Relaxed surfaces of Na15Ge4 (I-43d)

Miller indices refer to the conventional cell with roughly a = 12.5 Å. A slab's termination, or an adsorbate's site, needn't be the most stable one. Unless it was free, the lattice is the bulk crystal's, which may come from another functional.

A (110) slab (8 Ge and 30 Na atoms), relaxed in RPBE with the first 15 atoms held:
38
Lattice="11.2217 0 0 -3.7406 10.5799 0 0 0 23.7587" pbc="T T F"
Na 1.373 4.597 10.463
Ge -1.557 5.733 10.468
Na 4.234 2.953 10.682
Na 6.546 7.274 10.846
Na 7.349 1.138 11.234
Na 1.738 0.759 11.453
Na 0.493 8.254 11.768
Na -0.935 2.645 11.991
Na 3.876 5.861 12.215
Na 7.617 4.537 12.53
Na 6.104 9.953 12.749
Na 4.676 0.661 13.137
Na -2.368 7.621 13.301
Ge 2.184 3.088 13.514
Na 0.136 5.472 13.52
Na 4.077 3.296 7.496
Na 5.645 8.144 7.651
Na 7.03 0.627 7.911
Na 1.559 0.796 8.111
Na 1.19 7.184 8.323
Na 9.943 3.018 8.754
Na 7.052 4.899 8.841
Ge 4.067 5.823 9.114
Na -1.962 8.473 9.302
Ge 4.444 0.036 9.485
Ge 6.359 10.554 9.601
Na 3.515 8.721 10.054
Na 3.426 8.936 13.956
Ge 5.915 6.861 14.189
Ge 7.786 1.813 14.312
Na 5.003 3.604 14.659
Ge 0.524 8.448 14.782
Na 2.298 0.241 15.174
Na -0.518 2.4 15.234
Na 2.732 6.161 15.525
Na 7.802 4.931 15.801
Na 6.12 9.003 16.165
Na 5.948 0.187 16.285

A (110) slab (8 Ge and 30 Na atoms), relaxed in RPBE with the first 23 atoms held:
38
Lattice="11.2217 0 0 -3.7406 10.5799 0 0 0 23.7587" pbc="T T F"
Na 5.948 0.187 6.224
Na 6.12 9.003 6.344
Na 7.802 4.931 6.708
Na 2.732 6.161 6.984
Na 2.298 0.241 7.335
Na -0.518 2.4 7.275
Ge 0.524 8.448 7.727
Na 5.003 3.604 7.85
Ge 7.786 1.813 8.197
Ge 5.915 6.861 8.32
Na 3.426 8.936 8.553
Ge 2.184 3.088 8.995
Na 0.136 5.472 8.989
Na -2.368 7.621 9.208
Na 4.676 0.661 9.372
Na 6.104 9.953 9.76
Na 7.617 4.537 9.979
Na 3.876 5.861 10.294
Na -0.935 2.645 10.518
Na 0.493 8.254 10.741
Na 1.738 0.759 11.056
Na 7.349 1.138 11.275
Na 6.546 7.274 11.663
Na 4.264 2.957 11.741
Ge -1.543 5.585 11.948
Na 1.409 4.711 12.253
Na 3.602 8.704 12.383
Ge 6.395 10.498 12.895
Ge 4.502 0.037 13.055
Na -1.861 8.315 13.198
Ge 4.126 5.809 13.423
Na 7.096 4.856 13.639
Na 9.985 2.936 13.745
Na 1.587 0.665 14.397
Na 1.438 7.455 14.358
Na 7.137 0.563 14.592
Na 4.163 3.137 14.91
Na 5.698 8.112 14.863

A (110) slab with N added as an adsorbate (8 Ge, 1 N and 30 Na atoms), relaxed in RPBE with the first 23 atoms held:
39
Lattice="11.2217 0 0 -3.7406 10.5799 0 0 0 23.7587" pbc="T T F"
Na 4.077 3.296 6.246
Na 5.645 8.144 6.401
Na 7.03 0.627 6.661
Na 1.559 0.796 6.861
Na 1.19 7.184 7.073
Na 9.943 3.018 7.504
Na 7.052 4.899 7.591
Ge 4.067 5.823 7.864
Na -1.962 8.473 8.052
Ge 4.444 0.036 8.235
Ge 6.359 10.554 8.351
Na 3.515 8.721 8.804
Na 1.373 4.597 9.213
Ge -1.557 5.733 9.218
Na 4.234 2.953 9.432
Na 6.546 7.274 9.596
Na 7.349 1.138 9.984
Na 1.738 0.759 10.203
Na 0.493 8.254 10.518
Na -0.935 2.645 10.741
Na 3.876 5.861 10.965
Na 7.617 4.537 11.28
Na 6.104 9.953 11.499
Na 4.883 0.651 11.959
Na 0.056 5.325 12.233
Ge 2.172 3.056 12.296
Na -2.562 7.64 12.259
Ge 7.924 1.915 12.959
Ge 5.789 6.83 13.056
Na 5.108 3.572 13.156
Na 3.433 9.05 13.204
Ge 0.388 8.205 13.859
Na -0.448 2.251 13.975
N 1.029 9.835 14.029
Na 2.646 0.552 14.105
Na 2.929 5.62 14.229
Na 7.706 4.747 14.597
Na 6.483 8.906 14.978
Na 6.221 0.817 15.126

A (110) slab (8 Ge and 30 Na atoms), relaxed in RPBE with the first 23 atoms held:
38
Lattice="11.2217 0 0 -3.7406 10.5799 0 0 0 23.7587" pbc="T T F"
Na 4.077 3.296 6.246
Na 5.645 8.144 6.401
Na 7.03 0.627 6.661
Na 1.559 0.796 6.861
Na 1.19 7.184 7.073
Na 9.943 3.018 7.504
Na 7.052 4.899 7.591
Ge 4.067 5.823 7.864
Na -1.962 8.473 8.052
Ge 4.444 0.036 8.235
Ge 6.359 10.554 8.351
Na 3.515 8.721 8.804
Na 1.373 4.597 9.213
Ge -1.557 5.733 9.218
Na 4.234 2.953 9.432
Na 6.546 7.274 9.596
Na 7.349 1.138 9.984
Na 1.738 0.759 10.203
Na 0.493 8.254 10.518
Na -0.935 2.645 10.741
Na 3.876 5.861 10.965
Na 7.617 4.537 11.28
Na 6.104 9.953 11.499
Na 4.742 0.64 11.819
Ge 2.048 3.046 12.231
Na 0.151 5.528 12.359
Na -2.384 7.744 12.637
Na 3.424 8.961 12.69
Ge 7.726 1.816 13.042
Ge 5.873 6.843 13.007
Na 4.864 3.583 13.36
Ge 0.554 8.507 13.566
Na 2.378 0.385 13.965
Na -0.591 2.368 13.974
Na 2.788 6.283 14.361
Na 7.649 4.748 14.593
Na 5.962 0.211 15.048
Na 6.016 9.007 14.981

A (110) slab (16 Ge and 60 Na atoms, net moment 2.6 μB), relaxed in r2SCAN with the first 40 atoms held:
76
Lattice="10.8941 0 0 -3.6314 10.2711 0 0 0 32.392" pbc="T T F"
Na 0.465 8.007 11.639
Na -0.908 2.568 11.858
Na 3.763 5.675 12.076
Na 7.395 4.413 12.393
Na 5.912 9.666 12.597
Na 4.539 0.642 12.969
Na -2.292 7.386 13.124
Ge 2.123 3.002 13.329
Na 0.132 5.319 13.328
Na 3.155 8.691 13.877
Ge 7.57 1.699 14.081
Ge 5.754 6.834 14.081
Na 4.971 3.556 14.285
Na 1.948 0.183 14.835
Ge 0.307 8.138 14.834
Na -0.476 2.25 15.039
Na 2.724 5.777 15.193
Na 7.727 4.53 15.566
Na 5.579 9.548 15.769
Na 5.579 0.539 16.087
Na -2.724 7.703 16.305
Na 2.28 2.872 16.523
Na -0.12 5.875 16.841
Na 5.327 6.228 17.045
Na 8.171 1.926 17.417
Na 2.28 8.004 17.571
Ge 0.307 0.435 17.776
Na -0.476 9.601 17.775
Na 5.327 3.304 18.325
Ge 2.71 5.136 18.529
Ge 8.157 5.136 18.529
Na -0.12 3.304 18.733
Ge 5.754 0.435 19.281
Na 4.971 9.601 19.282
Na 7.727 8.004 19.486
Na 2.724 1.926 19.641
Na -0.12 6.228 20.013
Na 5.327 5.875 20.217
Na 7.727 2.872 20.535
Na 2.724 7.703 20.753
Na 4.069 3.062 7.636
Na 5.539 7.856 7.636
Na 6.954 0.517 7.86
Na 1.557 0.581 7.958
Na 1.303 7.089 8.242
Na 9.77 2.919 8.701
Na 6.939 4.784 8.878
Ge 4.028 5.636 9.096
Na -1.84 8.107 9.274
Ge 4.392 0.018 9.433
Ge 6.221 10.233 9.504
Na 3.486 8.501 10.02
Na 1.411 4.512 10.294
Ge -1.44 5.475 10.499
Na 4.151 2.857 10.687
Na 6.335 7.125 10.819
Na 7.164 1.22 11.012
Na 1.687 0.737 11.148
Na 0.057 0.504 20.986
Na 0.146 9.621 21.366
Na 2.445 4.606 21.6
Na 8.253 5.808 21.782
Ge 5.649 8.152 22.178
Na 7.39 0.252 22.257
Na 4.95 2.4 22.589
Na -0.242 3.618 22.618
Ge 2.067 1.524 22.938
Ge 0.292 6.903 23.008
Na -2.504 8.638 23.291
Ge 7.814 3.175 23.516
Na 5.969 5.6 23.883
Na 3.095 7.521 23.915
Na 9.989 0.93 24.215
Na 0.109 9.743 24.576
Na 2.178 3.623 24.908
Na -1.416 5.387 24.965

A (110) slab (16 Ge and 60 Na atoms, net moment 3.4 μB), relaxed in r2SCAN with the first 42 atoms held:
76
Lattice="10.8941 0 0 -3.6314 10.2711 0 0 0 33.1315" pbc="T T F"
Na 7.727 4.53 11.858
Na 5.579 9.548 12.061
Na 5.579 0.539 12.379
Na -2.724 7.703 12.597
Na 2.28 2.872 12.815
Na -0.12 5.875 13.133
Na 5.327 6.228 13.336
Na 8.171 1.926 13.709
Na 2.28 8.004 13.863
Ge 0.307 0.435 14.068
Na -0.476 9.601 14.067
Na 5.327 3.304 14.617
Ge 2.71 5.136 14.821
Ge 8.157 5.136 14.821
Na -0.12 3.304 15.025
Ge 5.754 0.435 15.573
Na 4.971 9.601 15.574
Na 7.727 8.004 15.778
Na 2.724 1.926 15.933
Na -0.12 6.228 16.305
Na 5.327 5.875 16.509
Na 7.727 2.872 16.826
Na 2.724 7.703 17.045
Na 0.132 0.539 17.263
Na 0.132 9.548 17.58
Na 2.28 4.53 17.784
Na 8.171 5.777 18.156
Na 4.971 2.25 18.311
Na 7.395 0.183 18.515
Ge 5.754 8.138 18.516
Na -0.476 3.556 19.064
Ge 2.123 1.699 19.268
Ge 0.307 6.834 19.268
Na -2.292 8.691 19.472
Ge 7.57 3.002 20.021
Na 5.579 5.319 20.022
Na 3.155 7.386 20.226
Na 9.986 0.642 20.38
Na 0.465 9.666 20.753
Na 1.948 4.413 20.956
Na -1.684 5.675 21.274
Na 4.539 2.568 21.492
Na 6.693 1.35 7.49
Na -0.301 2.293 8.356
Na 3.791 5.255 8.374
Na 7.432 4.541 8.745
Na 5.685 9.301 8.845
Na 3.669 0.462 9.138
Na -2.248 7.665 9.506
Na 0.462 5.637 9.628
Ge 2.126 3.069 9.817
Na 2.865 8.669 10.009
Ge 7.807 1.622 10.068
Ge 5.805 6.685 10.294
Na 5.066 3.248 10.434
Ge 0.193 8.266 11.21
Na 1.708 0.259 11.321
Na -0.49 2.44 11.412
Na 2.92 5.68 11.55
Na 5.815 7.95 21.709
Na 7.262 0.881 22.296
Na 1.662 1.261 22.262
Na 1.12 7.196 22.636
Na 6.962 4.451 22.895
Ge 4.077 5.587 22.989
Na -1.879 8.499 23.168
Ge 6.454 10.093 23.585
Ge 0.725 10.265 23.716
Na 9.678 2.723 24.078
Ge -1.31 5.745 24.257
Na 3.619 8.778 24.393
Na 1.634 4.854 24.649
Na 4.522 2.818 24.725
Na 6.612 7.06 24.82
Na 1.518 0.502 25.39
Na 0.131 8.034 25.696

A (310) slab (24 Ge and 90 Na atoms, net moment 5.3 μB), relaxed in r2SCAN with the first 43 atoms held:
114
Lattice="12.5794 0 0 -6.2897 19.8898 0 0 0 26.9282" pbc="T T F"
Na 4.727 10.323 11.388
Na -0.517 13.637 11.39
Na 1.572 18.895 11.475
Na 5.773 4.264 11.56
Na -1.562 7.578 11.562
Na 1.274 4.976 11.819
Na 0 10.442 11.972
Na -3.145 15.415 11.972
Ge 2.613 12.607 12.133
Na 4.707 14.83 12.092
Na 7.852 9.996 12.368
Na 1.582 15.81 12.419
Na 10.709 0.324 12.459
Na 6.806 17.186 12.573
Ge 5.757 1.316 12.806
Na 3.661 6.877 12.756
Na -1.274 17.911 12.794
Ge 0.532 2.326 13.143
Ge -2.613 12.271 13.143
Na 2.628 0.104 13.184
Na 8.16 3.327 13.46
Na -1.572 4.972 13.464
Na 8.16 6.618 13.468
Na 2.628 9.841 13.744
Ge 0.532 7.619 13.785
Ge 3.677 17.564 13.785
Ge 5.757 8.629 14.122
Na 5.016 11.924 14.134
Na 3.661 3.068 14.172
Na 0.517 12.649 14.355
Na -1.871 9.621 14.469
Na 7.872 14.024 14.51
Na 1.562 19.839 14.56
Na -1.582 15.005 14.836
Ge -3.677 17.228 14.795
Na 3.145 14.42 14.956
Na 6.29 19.393 14.956
Na 1.274 4.968 15.11
Na 11.017 2.367 15.366
Na 5.773 5.681 15.368
Na 7.862 10.939 15.453
Na 5.773 16.198 15.538
Na -1.562 19.512 15.54
Na 4.918 1.827 7.165
Na -0.267 1.019 7.351
Na -1.807 18.145 7.458
Na 6.961 17.657 7.739
Na 1.671 7.296 7.818
Na 7.29 12.962 7.853
Na 9.257 3.043 8.082
Na 2.309 3.664 8.22
Na 1.716 18.641 8.247
Ge 2.605 0.498 8.287
Na 4.897 8.665 8.315
Na 6.367 5.281 8.586
Na 8.866 8.334 8.748
Na -1.443 6.054 8.849
Na -2.635 15.034 8.83
Ge -0.523 8.972 9.073
Ge 10.106 0.503 9.348
Na 1.678 14.954 9.301
Na 1.62 11.121 9.359
Ge 6.918 10.492 9.452
Na 4.773 12.924 9.693
Ge 3.67 5.907 9.754
Na -2.587 11.042 9.937
Ge 6.941 15.491 9.86
Ge -0.492 16.786 10.043
Na -3.62 17.887 10.048
Na 5.09 0.005 10.123
Na 4.583 17.561 10.122
Na 0.493 0.727 10.391
Na 7.792 2.063 10.578
Ge 8.758 5.234 10.618
Na 11.001 3.1 10.841
Na 1.669 7.962 10.787
Na 3.251 2.403 10.92
Na 6.379 7.521 10.955
Na 7.696 12.903 11.169
Na 1.323 16.917 15.726
Na 6.357 2.401 15.942
Na 3.162 7.485 15.98
Na -1.532 6.83 16.092
Ge 8.873 4.673 16.264
Na 7.813 7.865 16.341
Na 0.455 9.256 16.507
Na 5.07 9.893 16.787
Na -1.732 12.282 16.791
Na 1.728 2.282 16.947
Na 2.683 11.909 16.9
Ge 5.79 12.974 16.915
Na 3.613 18.624 16.952
Ge 0.654 14.338 17.066
Ge 3.818 4.382 17.178
Na -1.563 16.894 17.257
Ge -2.485 9.446 17.547
Na -4.693 18.635 17.486
Ge 0.534 19.347 17.513
Na -4.655 14.815 17.678
Ge 11.92 0.772 17.769
Na 8.854 1.49 18.17
Na 11.174 3.739 18.159
Na 3.669 14.686 18.167
Na 6.641 4.506 18.285
Na 1.776 6.124 18.613
Ge 2.544 9.333 18.569
Na 4.809 1.409 18.676
Na 7.985 11.156 18.675
Na 9.345 6.879 18.815
Na 4.636 7.292 19.067
Na 0.982 16.837 19.062
Na 0.656 12.163 19.159
Na -0.311 8.973 19.561
Na 4.443 11.373 19.57

A (100) slab (16 Ge and 60 Na atoms, net moment 3.5 μB), relaxed in r2SCAN with the first 29 atoms held:
76
Lattice="12.5794 0 0 0 12.5794 0 0 0 27.3894" pbc="T T F"
Na 1.274 7.852 11.611
Ge 8.902 8.902 11.595
Ge 3.677 9.967 11.595
Na 11.305 11.017 11.611
Na 1.572 0 12.127
Na 11.007 6.29 12.127
Na 11.305 1.562 12.644
Na 1.274 4.727 12.644
Ge 3.677 2.613 12.66
Ge 8.902 3.677 12.66
Na 6.806 1.582 13.401
Na 5.773 4.707 13.401
Na 8.16 6.806 13.69
Na 3.661 7.564 13.71
Na 6.29 9.435 13.7
Na 8.918 11.305 13.71
Na 4.419 12.063 13.69
Na 11.017 8.918 13.998
Na 1.562 9.951 13.998
Ge 0.532 6.822 14.74
Ge 12.047 12.047 14.74
Na 1.582 1.871 14.756
Na 10.997 4.419 14.756
Na 9.435 1.572 15.272
Na 3.145 4.717 15.272
Na 4.707 1.871 15.789
Na 7.872 4.419 15.789
Ge 5.757 6.822 15.804
Ge 6.822 12.047 15.804
Na 9.752 0.781 7.448
Na 2.828 5.509 7.448
Na 7.173 7.669 7.527
Na 5.406 11.2 7.527
Na 4.828 2.601 7.67
Na 0 3.145 7.723
Na 7.752 3.688 7.67
Ge 6.952 0.711 8.643
Ge 5.628 5.579 8.643
Na 11.213 7.648 9.174
Na 3.316 8.047 9.204
Na 9.263 10.822 9.204
Na 1.367 11.221 9.174
Ge 11.85 0.718 9.609
Ge 0.729 5.572 9.609
Na 1.614 2.568 10.283
Na 10.966 3.721 10.283
Na 4.388 0.422 10.469
Na 8.192 5.868 10.469
Na 8.971 1.312 10.63
Na 6.29 3.145 10.606
Na 3.608 4.978 10.63
Na 5.94 7.906 10.772
Na 6.64 10.963 10.772
Na 7.826 9.095 16.633
Na 4.754 9.774 16.633
Na 10.801 6.74 16.748
Na 1.779 12.129 16.748
Na 0 9.435 16.812
Na 2.676 7.526 16.939
Na 9.904 11.343 16.939
Na 12.037 1.652 17.479
Na 0.542 4.638 17.479
Ge 2.573 2.433 17.658
Ge 10.007 3.857 17.658
Na 7.929 1.702 18.09
Na 4.651 4.588 18.09
Na 7.762 6.483 18.213
Na 4.818 12.386 18.213
Ge 10.167 8.698 18.789
Ge 2.412 10.171 18.789
Na 0.568 8.011 19.781
Na 12.011 10.858 19.781
Na 2.237 0.502 19.911
Na 10.342 5.788 19.911
Na 4.495 8.601 19.9
Na 8.085 10.268 19.9

A (211) slab (16 Ge and 60 Na atoms, net moment 3.8 μB), relaxed in r2SCAN with the first 34 atoms held:
76
Lattice="10.8941 0 0 0 17.79 0 0 0 24.2341" pbc="T T F"
Na 2.724 12.231 10.059
Na 8.171 14.454 10.059
Na 4.971 9.853 10.383
Na 10.418 16.833 10.383
Na 9.986 2.224 10.701
Na 4.539 6.671 10.701
Na 4.096 3.49 11.002
Na 9.543 5.405 11.002
Na 7.727 11.337 11.005
Na 2.28 15.348 11.005
Ge 2.123 0.753 11.135
Ge 7.57 8.142 11.135
Na 10.774 13.139 11.437
Na 5.327 13.546 11.437
Na 10.418 9.099 11.689
Na 4.971 17.586 11.689
Na 7.395 1.688 12.546
Na 1.948 7.207 12.546
Na 1.339 3.694 12.598
Na 6.786 5.201 12.598
Na 2.28 10.379 12.663
Na 7.727 16.306 12.663
Ge 2.71 13.343 13.268
Ge 8.157 13.343 13.268
Na 0.132 0.754 13.452
Na 5.579 8.141 13.452
Ge 9.386 3.695 13.703
Ge 3.939 5.2 13.703
Na 3.763 2.006 13.808
Na 9.21 6.889 13.808
Na 8.171 10.007 13.91
Na 2.724 16.678 13.91
Na 5.327 11.654 14.008
Na 10.774 15.031 14.008
Na 8.438 12.902 7.269
Na 2.991 13.783 7.269
Na 9.077 1.753 7.449
Na 3.63 7.142 7.449
Na 3.808 10.506 7.509
Na 9.255 16.179 7.509
Na 7.247 9.75 8.341
Na 1.8 16.935 8.341
Ge 9.965 4.403 8.415
Ge 4.518 4.492 8.415
Na 0.335 11.085 8.435
Na 5.782 15.6 8.435
Na 1.719 2.764 8.56
Na 7.166 6.131 8.56
Ge 5.749 12.505 8.637
Ge 0.302 14.18 8.637
Na 4.824 1.254 8.7
Na 10.271 7.641 8.7
Na 7.145 3.16 9.295
Na 1.697 5.735 9.295
Ge 7.563 0.009 9.697
Ge 2.116 8.886 9.697
Na 10.781 11.835 14.455
Na 5.334 14.85 14.455
Ge 5.899 0.018 14.718
Ge 0.452 8.877 14.718
Na 6.356 3.141 15.029
Na 0.909 5.754 15.029
Na 8.642 1.007 15.663
Na 3.195 7.888 15.663
Na 2.84 10.93 15.837
Na 8.287 15.755 15.837
Ge 5.991 9.563 16.047
Ge 0.544 17.122 16.047
Na 0.674 2.272 16.142
Na 6.121 6.623 16.142
Na 7.524 12.185 16.191
Na 2.077 14.5 16.191
Na 3.597 4.206 16.498
Na 9.044 4.689 16.498
Na 3.696 0.025 16.758
Na 9.143 8.87 16.758
